Relaxed structures from a DFT study of atomic H adsorbed on bare amorphous HfO2

They can include metastable forms and reference structures, such as a clean host or a free molecule. Learned potentials proposed many of the starting structures, and made any amorphous part.

A slab (H7Hf28O59, net moment 1 μB), relaxed in r2SCAN+rVV10 with the first 49 atoms held:
94
Lattice="11.0452 0 0 -0.3012 10.8186 0 0 0 28" pbc="T T F"
H 3.936 6.808 5
O 4.146 7.473 5.655
H 0.503 1.544 6.021
H 2.618 3.776 6.006
O 1.034 0.885 6.479
O 1.971 3.436 6.627
H 6.892 8.544 6.691
O 1.544 9.102 6.869
O 9.528 8.735 7.066
Hf 3.057 7.979 7.209
H 4.377 10.627 7.22
O 2.018 6.307 7.3
O 4.565 9.685 7.311
O 6.901 8.257 7.61
Hf -0.088 9.996 7.559
O 10.165 4.413 7.75
Hf 2.333 1.742 7.914
O 4.261 1.958 7.916
Hf 1.026 4.792 7.981
H 6.879 6.044 7.958
O 9.872 0.572 8.287
O 6.962 5.309 8.578
O 7.571 2.533 8.751
Hf 8.725 8.243 8.782
O 1.72 0.124 8.932
Hf 5.617 9.168 9.042
O 1.548 3.061 9.13
Hf 8.717 4.309 9.109
O 3.958 7.954 9.117
Hf 5.618 2.347 9.356
O 9.403 6.454 9.389
O 10.53 9.066 9.431
O 5.564 0.263 9.567
Hf 8.797 1.012 9.78
O 7.66 9.826 9.836
O 0.983 5.385 9.872
O 5.046 4.194 9.951
O 6.887 7.56 9.973
O 9.74 2.813 10.215
Hf 6.206 5.764 10.69
O 1.466 8.172 10.661
Hf 0.733 10.249 10.7
Hf -0.152 6.857 10.828
Hf 0.517 3.438 10.92
O 7.726 4.499 10.956
O 4.279 2.079 11.061
O 6.846 1.814 11.203
Hf 3.387 7.977 11.179
O 5.192 9.052 11.168
O 9.947 0.193 11.282
O 4.181 6.133 11.326
O 1 1.494 11.375
O 2.808 10.198 11.544
O 10.315 5.051 11.608
Hf 5.134 0.286 11.65
Hf 7.387 8.718 11.749
Hf 4.017 3.952 11.75
O 9.404 8.106 11.828
O 2.048 4.101 12.151
O 6.772 6.888 12.417
Hf 7.469 3.12 12.615
O 6.676 10.448 12.58
O 5.767 4.426 12.653
O 0.468 9.939 12.724
O 0.399 6.879 12.934
Hf 10.747 1.047 13.018
O -0.068 3.13 13.161
O 3.164 8.212 13.277
O 8.756 1.661 13.394
O 4.448 0.245 13.547
O 3.819 2.901 13.602
Hf 10.369 5.157 13.6
O 8.386 4.711 13.696
Hf 10.273 8.55 13.807
Hf 2.281 10.093 13.769
Hf 1.915 3.276 14.012
O 7.922 8.669 13.951
O 1.534 1.257 14.131
O 6.325 2.491 14.189
Hf 7.575 6.542 14.21
Hf 2.122 6.765 14.257
Hf 7.675 10.767 14.265
O 3.471 5.293 14.431
O 9.695 10.455 14.435
O 9.564 6.784 14.685
Hf 5.116 4.229 14.793
O 0.942 4.937 14.785
O 1.052 8.633 14.79
Hf 5.037 1.206 15.223
O 6.287 5.748 15.384
O 6.67 0.201 15.687
O 3.126 10.649 15.71
O 4.586 2.896 16.163
H 2.611 10.511 16.508
